Relaxed structures from a DFT study of these cases:
- bis(cyclopentadienyl)ruthenium adsorbed on a full inhibitor layer of bis(dimethylamino)dimethylsilane (bound by SiMe2(NMe2)2 → SiC6H17N2* + ½ H2; 1.9 per nm²) on bare Ru(0001)
- the reaction RuCp2 → C10H9Ru* + H* (by C-H scission; RuCp2 = bis(cyclopentadienyl)ruthenium) at a full inhibitor layer of bis(dimethylamino)dimethylsilane (bound by SiMe2(NMe2)2 → SiC6H17N2* + ½ H2; 1.9 per nm²) on bare Ru(0001)
- the reaction [C6H17N2Si]* + RuCp2 → C5H5* + [C6H17N2Si]Ru(C5H5)* (RuCp2 = bis(cyclopentadienyl)ruthenium) at a full inhibitor layer of bis(dimethylamino)dimethylsilane (bound by SiMe2(NMe2)2 → SiC6H17N2* + ½ H2; 1.9 per nm²) on bare Ru(0001)
- bis(cyclopentadienyl)ruthenium adsorbed on a full inhibitor layer of bis(dimethylamino)dimethylsilane (bound by SiMe2(NMe2)2 → SiC6H17N2* + ½ H2; 1.9 per nm²), less one molecule per cell, on bare Ru(0001)
- the reaction RuCp2 → C10H9Ru* + H* (by C-H scission; RuCp2 = bis(cyclopentadienyl)ruthenium) at a full inhibitor layer of bis(dimethylamino)dimethylsilane (bound by SiMe2(NMe2)2 → SiC6H17N2* + ½ H2; 1.9 per nm²), less one molecule per cell, on bare Ru(0001)
- the reaction [C6H17N2Si]* + RuCp2 → C5H5* + [C6H17N2Si]Ru(C5H5)* (RuCp2 = bis(cyclopentadienyl)ruthenium) at a full inhibitor layer of bis(dimethylamino)dimethylsilane (bound by SiMe2(NMe2)2 → SiC6H17N2* + ½ H2; 1.9 per nm²), less one molecule per cell, on bare Ru(0001)

They can include metastable forms and reference structures, such as a clean host or a free molecule. Learned potentials proposed many of the starting structures, and made any amorphous part.

A slab (C28H61N6Ru101Si3), relaxed in r2SCAN+rVV10 with the first 50 atoms held:
199
Lattice="13.485 0 0 -6.7425 11.6784 0 0 0 30" pbc="T T F"
Ru 0 1.557 6
Ru 2.697 1.557 6
Ru 5.394 1.557 6
Ru 8.091 1.557 6
Ru 10.788 1.557 6
Ru -1.349 3.893 6
Ru 1.348 3.893 6
Ru 4.045 3.893 6
Ru 6.742 3.893 6
Ru 9.439 3.893 6
Ru -2.697 6.229 6
Ru 0 6.229 6
Ru 2.697 6.229 6
Ru 5.394 6.229 6
Ru 8.091 6.229 6
Ru -4.046 8.564 6
Ru -1.349 8.564 6
Ru 1.348 8.564 6
Ru 4.045 8.564 6
Ru 6.742 8.564 6
Ru -5.394 10.9 6
Ru -2.697 10.9 6
Ru 0 10.9 6
Ru 2.697 10.9 6
Ru 5.394 10.9 6
Ru 1.348 0.779 8.126
Ru 4.045 0.779 8.126
Ru 6.742 0.779 8.126
Ru 9.439 0.779 8.126
Ru 12.136 0.779 8.126
Ru 0 3.114 8.126
Ru 2.697 3.114 8.126
Ru 5.394 3.114 8.126
Ru 8.091 3.114 8.126
Ru 10.788 3.114 8.126
Ru -1.349 5.45 8.126
Ru 1.348 5.45 8.126
Ru 4.045 5.45 8.126
Ru 6.742 5.45 8.126
Ru 9.439 5.45 8.126
Ru -2.697 7.786 8.126
Ru 0 7.786 8.126
Ru 2.697 7.786 8.126
Ru 5.394 7.786 8.126
Ru 8.091 7.786 8.126
Ru -4.046 10.121 8.126
Ru -1.349 10.121 8.126
Ru 1.348 10.121 8.126
Ru 4.045 10.121 8.126
Ru 6.742 10.121 8.126
Ru 2.691 1.555 10.248
Ru 5.394 1.56 10.247
Ru 8.085 1.556 10.238
Ru 9.445 3.893 10.249
Ru 2.705 6.22 10.25
Ru -1.351 8.581 10.215
Ru -5.399 10.905 10.237
Ru -0.012 10.898 10.249
Ru 2.697 10.901 10.245
Ru 5.394 10.902 10.245
Ru -0.01 1.562 10.272
Ru 10.801 1.559 10.251
Ru -1.342 3.882 10.252
Ru 1.345 3.886 10.264
Ru 4.058 3.891 10.258
Ru 6.73 3.899 10.274
Ru -2.701 6.232 10.262
Ru 0.004 6.23 10.254
Ru 5.398 6.218 10.252
Ru 8.086 6.225 10.25
Ru -4.043 8.561 10.26
Ru 1.348 8.56 10.259
Ru 4.043 8.565 10.257
Ru 6.744 8.568 10.25
Ru -2.685 10.902 10.25
Ru 4.044 0.743 12.285
Ru 6.747 0.742 12.286
Ru 1.391 0.774 12.284
Ru 9.399 0.761 12.265
Ru 2.678 3.093 12.276
Ru 8.098 3.105 12.267
Ru 10.732 3.112 12.337
Ru -1.358 5.439 12.284
Ru 1.353 5.474 12.276
Ru 9.442 5.472 12.282
Ru -2.705 7.795 12.34
Ru 0.005 7.785 12.323
Ru 2.682 7.797 12.296
Ru 5.385 7.826 12.276
Ru 8.115 7.816 12.281
Ru -4.084 10.147 12.29
Ru 1.384 10.134 12.296
Ru 4.029 10.084 12.289
Ru 6.762 10.094 12.281
Ru 12.129 0.731 12.369
Ru 0.012 3.128 12.408
Ru 5.403 3.087 12.376
Ru 4.016 5.467 12.353
Ru 6.769 5.487 12.38
Ru -1.345 10.119 12.392
C -1.328 8.68 14.003
H -0.457 7.906 14.154
H -2.262 8.045 14.245
C 10.367 2.981 14.455
H -1.484 5.036 14.467
C 3.848 5.589 14.504
N 12.104 0.578 14.639
H 3.303 2.886 14.59
N 5.401 3.054 14.643
N 6.771 5.715 14.649
H 5.694 7.57 14.609
H 0.726 0.347 14.676
H 9.5 2.368 14.729
N -0.228 3.318 14.722
H 7.464 7.71 14.7
H 4.269 10.45 14.72
H 10.006 0.221 14.828
H 4.168 1.355 14.812
H 7.455 2.548 14.832
H 0.242 5.374 14.783
H 8.86 5.863 14.824
H 3.796 6.632 14.835
H -3.702 9.953 14.829
H 6.326 1.196 14.868
H 10.209 3.973 14.884
H 2.927 5.12 14.86
H 6.554 10.535 14.851
C -0.594 4.714 15.036
C 6.598 7.129 15.049
H 1.416 9.6 15.044
C 4.148 2.416 15.09
H 8.218 4.237 15.086
H 0.76 11.219 15.138
C 4.214 11.464 15.145
C 6.579 11.596 15.14
C 6.484 2.227 15.203
Si 11.871 2.273 15.169
Si 5.331 4.779 15.179
H 1.396 2.068 15.262
H 1.722 3.8 15.281
C 8.035 5.288 15.271
C 0.981 3.039 15.516
C 0.752 10.248 15.635
H -4.025 11.504 15.603
Si -0.956 9.506 15.66
C -3.579 10.513 15.764
H -0.826 4.838 16.104
H 6.534 7.226 16.142
N -2.184 10.633 16.119
H 4.02 2.49 16.181
H 4.237 11.381 16.241
H 6.659 11.665 16.235
H 6.477 2.241 16.302
H 3.59 8.642 16.253
H 8.026 5.475 16.354
H -4.174 10.008 16.546
H 0.774 3.086 16.593
H 1.188 10.345 16.631
H -2.217 6.642 16.652
H 0.426 6.637 16.706
N -0.897 8.302 16.924
H -2.988 8.186 17.034
C 11.809 2.223 17.057
C 5.429 4.723 17.06
H 1.183 8.187 17.094
C -2.109 7.571 17.237
C 4.059 8.457 17.21
H 5.838 9.82 17.177
C 0.302 7.573 17.271
H 4.224 0.571 17.418
H 10.845 1.807 17.362
C -2.005 11.281 17.405
H -0.894 1.63 17.538
H -1.628 3.233 17.473
H 6.263 4.135 17.452
H 4.508 4.315 17.482
H 5.524 5.736 17.457
H -0.945 11.463 17.603
C 5.25 9.081 17.698
H 9.004 0.183 17.858
H 2.758 6.881 18.126
C 3.617 7.528 18.201
H -2.403 10.681 18.239
H -2.13 7.295 18.299
H 0.295 7.313 18.339
C 2.428 11.364 18.802
H 0.702 9.936 18.933
C 5.542 8.537 18.986
Ru 3.602 9.533 19.053
C 4.53 7.579 19.299
C 1.599 10.349 19.372
H 11.041 0.655 19.56
H 6.379 8.806 19.612
C 3.506 11.615 19.704
H 4.471 6.988 20.2
C 2.166 9.975 20.629
C 3.344 10.757 20.834
H 1.773 9.231 21.304
H 3.996 10.709 21.692

A slab (C28H61N6Ru101Si3), relaxed in r2SCAN+rVV10 with the first 50 atoms held:
199
Lattice="13.485 0 0 -6.7425 11.6784 0 0 0 30" pbc="T T F"
Ru 0 1.557 6
Ru 2.697 1.557 6
Ru 5.394 1.557 6
Ru 8.091 1.557 6
Ru 10.788 1.557 6
Ru -1.349 3.893 6
Ru 1.348 3.893 6
Ru 4.045 3.893 6
Ru 6.742 3.893 6
Ru 9.439 3.893 6
Ru -2.697 6.229 6
Ru 0 6.229 6
Ru 2.697 6.229 6
Ru 5.394 6.229 6
Ru 8.091 6.229 6
Ru -4.046 8.564 6
Ru -1.349 8.564 6
Ru 1.348 8.564 6
Ru 4.045 8.564 6
Ru 6.742 8.564 6
Ru -5.394 10.9 6
Ru -2.697 10.9 6
Ru 0 10.9 6
Ru 2.697 10.9 6
Ru 5.394 10.9 6
Ru 1.348 0.779 8.126
Ru 4.045 0.779 8.126
Ru 6.742 0.779 8.126
Ru 9.439 0.779 8.126
Ru 12.136 0.779 8.126
Ru 0 3.114 8.126
Ru 2.697 3.114 8.126
Ru 5.394 3.114 8.126
Ru 8.091 3.114 8.126
Ru 10.788 3.114 8.126
Ru -1.349 5.45 8.126
Ru 1.348 5.45 8.126
Ru 4.045 5.45 8.126
Ru 6.742 5.45 8.126
Ru 9.439 5.45 8.126
Ru -2.697 7.786 8.126
Ru 0 7.786 8.126
Ru 2.697 7.786 8.126
Ru 5.394 7.786 8.126
Ru 8.091 7.786 8.126
Ru -4.046 10.121 8.126
Ru -1.349 10.121 8.126
Ru 1.348 10.121 8.126
Ru 4.045 10.121 8.126
Ru 6.742 10.121 8.126
Ru 2.691 1.555 10.248
Ru 5.394 1.56 10.247
Ru 8.085 1.556 10.238
Ru 9.444 3.893 10.25
Ru 2.704 6.22 10.249
Ru -1.351 8.581 10.215
Ru -5.399 10.906 10.237
Ru -0.012 10.897 10.25
Ru 2.698 10.901 10.244
Ru 5.394 10.902 10.245
Ru -0.01 1.561 10.272
Ru 10.801 1.559 10.251
Ru -1.342 3.882 10.252
Ru 1.344 3.886 10.264
Ru 4.058 3.891 10.259
Ru 6.73 3.899 10.275
Ru -2.701 6.233 10.261
Ru 0.004 6.23 10.254
Ru 5.398 6.218 10.252
Ru 8.086 6.225 10.251
Ru -4.044 8.561 10.259
Ru 1.348 8.56 10.258
Ru 4.042 8.565 10.257
Ru 6.744 8.568 10.251
Ru -2.685 10.902 10.25
Ru 4.044 0.744 12.285
Ru 6.747 0.742 12.286
Ru 1.391 0.774 12.284
Ru 9.399 0.761 12.265
Ru 2.678 3.092 12.276
Ru 8.098 3.106 12.268
Ru 10.732 3.112 12.338
Ru -1.358 5.44 12.283
Ru 1.353 5.474 12.276
Ru 9.442 5.471 12.282
Ru -2.705 7.795 12.34
Ru 0.005 7.785 12.323
Ru 2.682 7.796 12.296
Ru 5.384 7.826 12.275
Ru 8.116 7.816 12.281
Ru -4.084 10.147 12.29
Ru 1.385 10.134 12.296
Ru 4.029 10.083 12.289
Ru 6.762 10.094 12.281
Ru 12.128 0.73 12.37
Ru 0.012 3.128 12.409
Ru 5.402 3.086 12.377
Ru 4.015 5.467 12.353
Ru 6.77 5.488 12.381
Ru -1.345 10.119 12.392
C -1.329 8.681 14.004
H -0.46 7.906 14.156
H -2.265 8.046 14.243
C 10.371 2.984 14.457
H -1.476 5.035 14.476
C 3.846 5.59 14.503
N 12.103 0.575 14.639
H 3.31 2.877 14.603
N 5.408 3.057 14.643
N 6.769 5.723 14.65
H 5.685 7.573 14.604
H 0.724 0.341 14.675
H 9.504 2.373 14.732
N -0.222 3.314 14.72
H 7.453 7.721 14.702
H 4.262 10.45 14.722
H 10.004 0.225 14.833
H 4.186 1.351 14.82
H 7.465 2.56 14.815
H 0.253 5.37 14.78
H 8.858 5.879 14.826
H 3.792 6.634 14.831
H -3.703 9.953 14.822
H 6.549 10.53 14.849
H 6.342 1.204 14.875
H 10.215 3.977 14.886
H 2.926 5.121 14.861
C -0.582 4.711 15.039
C 6.589 7.136 15.048
C 4.161 2.412 15.098
H 8.222 4.251 15.093
H 1.423 9.574 15.096
H 0.764 11.192 15.11
C 4.211 11.465 15.148
C 6.576 11.59 15.139
H 1.404 2.061 15.245
C 6.499 2.239 15.199
Si 11.874 2.272 15.169
Si 5.331 4.783 15.178
H 1.728 3.793 15.278
C 8.035 5.302 15.274
C 0.989 3.029 15.508
C 0.747 10.243 15.647
H -4.03 11.502 15.6
Si -0.961 9.502 15.664
C -3.583 10.511 15.758
H -0.806 4.834 16.109
H 6.519 7.233 16.14
N -2.189 10.632 16.117
H 4.04 2.484 16.19
H 4.238 11.381 16.243
H 6.657 11.658 16.234
H 6.504 2.262 16.298
H 3.575 8.631 16.292
H 8.023 5.491 16.356
H -4.179 10.003 16.538
H 0.785 3.068 16.587
H -2.215 6.624 16.648
H 1.161 10.381 16.648
H 0.433 6.644 16.725
N -0.911 8.296 16.925
H -3.002 8.168 16.998
C 11.817 2.221 17.057
C 5.428 4.729 17.06
H 1.167 8.2 17.138
C -2.123 7.56 17.224
C 4.056 8.446 17.243
H 5.836 9.807 17.191
C 0.288 7.577 17.292
H 4.211 0.569 17.415
H 10.848 1.822 17.366
C -2.017 11.279 17.405
H -0.894 1.613 17.534
H -1.599 3.229 17.476
H 6.261 4.141 17.452
H 4.506 4.321 17.482
H 5.523 5.742 17.458
H -0.96 11.461 17.61
C 5.251 9.07 17.719
H 9.042 0.182 17.888
H 2.756 6.878 18.176
C 3.62 7.521 18.241
H -2.422 10.678 18.236
H -2.163 7.296 18.289
H 0.261 7.31 18.358
C 2.458 11.366 18.835
C 5.553 8.53 19.007
H 0.723 9.948 18.965
Ru 3.617 9.53 19.087
C 4.541 7.574 19.331
C 1.622 10.356 19.405
H 11.079 0.642 19.592
H 6.394 8.801 19.627
C 3.537 11.611 19.738
H 4.485 6.99 20.237
C 2.184 9.98 20.663
C 3.367 10.755 20.869
H 1.787 9.238 21.338
H 4.021 10.699 21.726

A slab (C18H51N6Ru100Si3), relaxed in r2SCAN+rVV10 with the first 50 atoms held:
178
Lattice="13.485 0 0 -6.7425 11.6784 0 0 0 25" pbc="T T F"
Ru 0 1.557 6
Ru 2.697 1.557 6
Ru 5.394 1.557 6
Ru 8.091 1.557 6
Ru 10.788 1.557 6
Ru -1.349 3.893 6
Ru 1.348 3.893 6
Ru 4.045 3.893 6
Ru 6.742 3.893 6
Ru 9.439 3.893 6
Ru -2.697 6.229 6
Ru 0 6.229 6
Ru 2.697 6.229 6
Ru 5.394 6.229 6
Ru 8.091 6.229 6
Ru -4.046 8.564 6
Ru -1.349 8.564 6
Ru 1.348 8.564 6
Ru 4.045 8.564 6
Ru 6.742 8.564 6
Ru -5.394 10.9 6
Ru -2.697 10.9 6
Ru 0 10.9 6
Ru 2.697 10.9 6
Ru 5.394 10.9 6
Ru 1.348 0.779 8.126
Ru 4.045 0.779 8.126
Ru 6.742 0.779 8.126
Ru 9.439 0.779 8.126
Ru 12.136 0.779 8.126
Ru 0 3.114 8.126
Ru 2.697 3.114 8.126
Ru 5.394 3.114 8.126
Ru 8.091 3.114 8.126
Ru 10.788 3.114 8.126
Ru -1.349 5.45 8.126
Ru 1.348 5.45 8.126
Ru 4.045 5.45 8.126
Ru 6.742 5.45 8.126
Ru 9.439 5.45 8.126
Ru -2.697 7.786 8.126
Ru 0 7.786 8.126
Ru 2.697 7.786 8.126
Ru 5.394 7.786 8.126
Ru 8.091 7.786 8.126
Ru -4.046 10.121 8.126
Ru -1.349 10.121 8.126
Ru 1.348 10.121 8.126
Ru 4.045 10.121 8.126
Ru 6.742 10.121 8.126
Ru 2.698 1.554 10.241
Ru 8.083 1.552 10.242
Ru -1.344 3.89 10.227
Ru 1.345 3.894 10.247
Ru 9.452 3.898 10.25
Ru -2.702 6.227 10.247
Ru 2.704 6.231 10.235
Ru -4.046 8.563 10.249
Ru -1.35 8.566 10.242
Ru 6.744 8.571 10.246
Ru -5.399 10.894 10.246
Ru -0.009 10.909 10.25
Ru 2.699 10.903 10.244
Ru -0.01 1.56 10.251
Ru 5.396 1.562 10.256
Ru 10.803 1.555 10.26
Ru 4.056 3.895 10.253
Ru 6.734 3.897 10.281
Ru -0.002 6.231 10.266
Ru 5.394 6.219 10.255
Ru 8.086 6.222 10.257
Ru 1.346 8.554 10.259
Ru 4.039 8.554 10.272
Ru -2.697 10.897 10.252
Ru 5.389 10.913 10.276
Ru 4.043 0.735 12.278
Ru 1.373 0.766 12.28
Ru 6.722 0.755 12.289
Ru 9.434 0.808 12.31
Ru 2.66 3.108 12.262
Ru 8.104 3.121 12.275
Ru 10.768 3.073 12.34
Ru 0.007 3.153 12.282
Ru -1.352 5.443 12.304
Ru 1.327 5.457 12.289
Ru 3.987 5.468 12.342
Ru 9.448 5.486 12.291
Ru -2.699 7.79 12.299
Ru -0.053 7.769 12.301
Ru 5.417 7.807 12.286
Ru 8.126 7.809 12.281
Ru -4.041 10.112 12.305
Ru -1.368 10.122 12.3
Ru 1.333 10.113 12.299
Ru 4.051 10.098 12.308
Ru 6.765 10.107 12.29
Ru 12.214 0.787 12.41
Ru 5.368 3.084 12.373
Ru 6.747 5.471 12.379
Ru 2.647 7.841 12.373
C 9.908 2.182 14.13
C 2.526 9.149 14.124
H 1.776 10.032 14.126
H 9.517 1.091 14.202
H 3.496 9.68 14.343
H 1.151 0.763 14.53
C 3.709 5.488 14.487
H 5.428 7.464 14.471
H 9.074 2.754 14.567
H 3.065 2.888 14.601
N 5.204 2.989 14.621
N 6.632 5.692 14.631
H 6.188 1.147 14.736
H 3.902 1.326 14.727
H 0.534 2.435 14.734
H 10.639 4.72 14.677
H 7.191 7.734 14.68
N 12.534 0.911 14.755
H 2.802 4.949 14.785
H -1.171 5.273 14.757
H 6.437 10.581 14.802
H 8.699 5.991 14.864
H 3.599 6.505 14.867
H 7.24 2.544 15.008
C 6.344 7.104 14.975
H -0.303 7.877 14.966
C 0.406 1.398 15.052
C 3.924 2.377 15.05
C 6.252 2.138 15.203
H 8.167 4.332 15.174
Si 5.206 4.71 15.154
H 0.731 6.47 15.184
H 4.722 10.815 15.179
H 1.105 11.426 15.175
C -1.993 4.823 15.348
C 7.906 5.378 15.309
C 5.716 11.229 15.32
Si 11.241 2.025 15.41
C 0.45 7.428 15.631
Si 1.9 8.578 15.82
N -1.629 3.548 15.916
H -0.354 10.922 16.038
H 0.632 1.312 16.127
H 3.823 2.403 16.146
H -2.252 5.543 16.137
H 6.179 7.226 16.055
C 0.723 11.132 16.155
H 6.109 2.019 16.284
H 7.848 5.601 16.382
H 5.958 11.234 16.392
H 0.308 4.036 16.621
H -0.041 7.237 16.592
N 1.466 10.021 16.709
H 10.109 0.209 16.76
H 7.565 0.321 16.819
N 3.052 7.792 16.852
H 4.381 9.413 16.868
C 10.568 1.183 16.952
C -0.666 3.682 16.99
C 5.421 4.596 17.026
H 2.159 5.892 16.998
H 6.309 4.024 17.308
H 9.795 1.836 17.369
H -0.505 2.729 17.497
H 4.559 4.121 17.499
H 5.523 5.588 17.47
C 4.085 8.575 17.5
C 2.652 6.631 17.63
H 11.323 1.043 17.732
H -1.018 4.404 17.738
H 4.974 7.961 17.691
H 3.531 6.157 18.068
C 1.081 9.826 18.099
H 0.009 9.594 18.209
H 1.969 6.876 18.461
H 3.769 8.993 18.469
H 1.647 9.016 18.556
H 1.277 10.743 18.671

A slab (C28H61N6Ru101Si3), relaxed in r2SCAN+rVV10 with the first 50 atoms held:
199
Lattice="13.485 0 0 -6.7425 11.6784 0 0 0 30" pbc="T T F"
Ru 0 1.557 6
Ru 2.697 1.557 6
Ru 5.394 1.557 6
Ru 8.091 1.557 6
Ru 10.788 1.557 6
Ru -1.349 3.893 6
Ru 1.348 3.893 6
Ru 4.045 3.893 6
Ru 6.742 3.893 6
Ru 9.439 3.893 6
Ru -2.697 6.229 6
Ru 0 6.229 6
Ru 2.697 6.229 6
Ru 5.394 6.229 6
Ru 8.091 6.229 6
Ru -4.046 8.564 6
Ru -1.349 8.564 6
Ru 1.348 8.564 6
Ru 4.045 8.564 6
Ru 6.742 8.564 6
Ru -5.394 10.9 6
Ru -2.697 10.9 6
Ru 0 10.9 6
Ru 2.697 10.9 6
Ru 5.394 10.9 6
Ru 1.348 0.779 8.126
Ru 4.045 0.779 8.126
Ru 6.742 0.779 8.126
Ru 9.439 0.779 8.126
Ru 12.136 0.779 8.126
Ru 0 3.114 8.126
Ru 2.697 3.114 8.126
Ru 5.394 3.114 8.126
Ru 8.091 3.114 8.126
Ru 10.788 3.114 8.126
Ru -1.349 5.45 8.126
Ru 1.348 5.45 8.126
Ru 4.045 5.45 8.126
Ru 6.742 5.45 8.126
Ru 9.439 5.45 8.126
Ru -2.697 7.786 8.126
Ru 0 7.786 8.126
Ru 2.697 7.786 8.126
Ru 5.394 7.786 8.126
Ru 8.091 7.786 8.126
Ru -4.046 10.121 8.126
Ru -1.349 10.121 8.126
Ru 1.348 10.121 8.126
Ru 4.045 10.121 8.126
Ru 6.742 10.121 8.126
Ru 2.686 1.557 10.237
Ru 5.392 1.559 10.235
Ru 8.091 1.562 10.226
Ru 10.804 1.56 10.241
Ru -0.006 6.226 10.245
Ru -4.054 8.553 10.24
Ru 4.046 8.562 10.222
Ru -5.398 10.903 10.243
Ru -0.01 10.892 10.249
Ru 2.693 10.892 10.23
Ru 5.394 10.905 10.248
Ru -0.008 1.56 10.272
Ru -1.34 3.882 10.254
Ru 1.342 3.89 10.268
Ru 4.057 3.899 10.257
Ru 6.732 3.9 10.265
Ru 9.447 3.889 10.251
Ru -2.699 6.223 10.255
Ru 2.715 6.247 10.271
Ru 5.396 6.228 10.255
Ru 8.079 6.227 10.28
Ru -1.345 8.562 10.26
Ru 1.364 8.559 10.257
Ru 6.743 8.553 10.257
Ru -2.696 10.898 10.255
Ru 9.404 0.768 12.243
Ru 6.755 0.746 12.262
Ru 1.367 0.773 12.278
Ru 4.032 0.76 12.269
Ru 2.684 3.081 12.265
Ru 8.103 3.115 12.261
Ru 10.747 3.124 12.339
Ru -1.355 5.449 12.278
Ru 1.344 5.448 12.264
Ru 9.449 5.42 12.282
Ru -2.679 7.782 12.317
Ru 0.03 7.797 12.314
Ru 5.331 7.836 12.302
Ru -4.05 10.141 12.315
Ru -1.325 10.149 12.28
Ru 4.036 10.076 12.264
Ru 6.713 10.118 12.279
Ru 1.347 10.155 12.283
Ru 12.116 0.729 12.364
Ru 0.015 3.099 12.407
Ru 5.393 3.053 12.354
Ru 4.019 5.415 12.359
Ru 6.741 5.418 12.431
Ru 2.662 7.836 12.426
Ru 8.18 7.828 12.433
H 6.764 7.117 13.16
C -4.169 8.412 14.124
C 1.545 7.554 14.296
H 0.431 7.838 14.271
H 1.524 6.452 14.399
H 9.737 0.644 14.508
H 4.393 0.901 14.525
C 10.439 3.175 14.469
C 3.725 5.111 14.475
H 3.684 10.694 14.544
N 11.86 0.581 14.619
H 6.653 1.019 14.551
N 5.443 2.722 14.588
H -1.112 5.013 14.601
H 0.621 10.184 14.59
H 3.374 2.335 14.744
H 7.549 2.535 14.707
H 2.838 4.501 14.666
H -2.711 6.732 14.671
H 5.308 7.144 14.746
C -2.933 7.792 14.67
C -4.103 9.782 14.676
H -4.914 10.496 14.651
H 9.512 2.694 14.79
N -0.144 3.125 14.753
N 6.577 5.435 14.792
H 6.073 10.388 14.774
H 10.412 4.198 14.858
H 3.54 6.083 14.936
C 10.534 0.029 14.95
H 1.404 1.709 14.954
C 4.318 1.883 15.026
C 6.648 2.015 15.022
H 8.29 4.228 14.968
H 0.377 0.101 15.077
H 0.594 5.063 15.059
Si 11.836 2.275 15.184
Si 5.21 4.378 15.21
C -0.336 4.518 15.2
H 8.559 5.948 15.236
C 6.124 11.382 15.243
C 6.153 6.757 15.319
H 6.982 7.461 15.252
C 7.87 5.118 15.415
C -2.137 8.775 15.362
C -2.856 9.998 15.362
C 1.023 2.588 15.475
H 1.809 3.34 15.488
H 4.342 9.152 15.579
C 0.722 10.564 15.614
H 1.304 11.493 15.568
H -1.161 8.617 15.796
H -2.527 10.924 15.805
H -0.29 10.838 15.953
H 3.634 11.656 16.037
H 4.346 1.709 16.114
H 6.664 1.863 16.112
Si 1.808 7.982 16.128
H -0.611 4.578 16.26
H 5.944 11.269 16.321
H 5.84 6.666 16.363
H 0.79 2.339 16.519
H 7.78 4.973 16.501
Ru -3.931 8.548 16.501
N 1.342 9.609 16.477
C 4.324 8.873 16.633
H -0.295 6.816 16.782
N 3.393 7.783 16.835
H 5.339 8.571 16.907
C 11.737 2.18 17.072
C 5.195 4.143 17.086
H 1.092 5.82 17.222
C 0.726 6.847 17.171
H 4.079 9.767 17.23
H 10.733 1.844 17.349
H 5.92 3.4 17.43
H 4.205 3.804 17.403
H -1.62 3.165 17.526
H 12.449 1.503 17.55
H 5.396 5.063 17.633
H 7.327 6.927 17.654
C 1.411 10.083 17.841
C 8.158 7.559 17.912
H 1.956 11.038 17.902
H 7.233 9.596 18.007
H 9.854 6.105 18.094
C 3.586 7.148 18.125
C 8.107 8.97 18.106
H 3.045 6.206 18.191
C -3.99 7.122 18.153
H 0.674 7.227 18.196
H 4.65 6.93 18.273
H 0.408 10.255 18.263
C -3.214 8.266 18.511
C -4.073 9.41 18.482
H 1.926 9.368 18.483
H -3.783 10.426 18.703
H -2.161 8.269 18.751
H 3.281 7.777 18.978
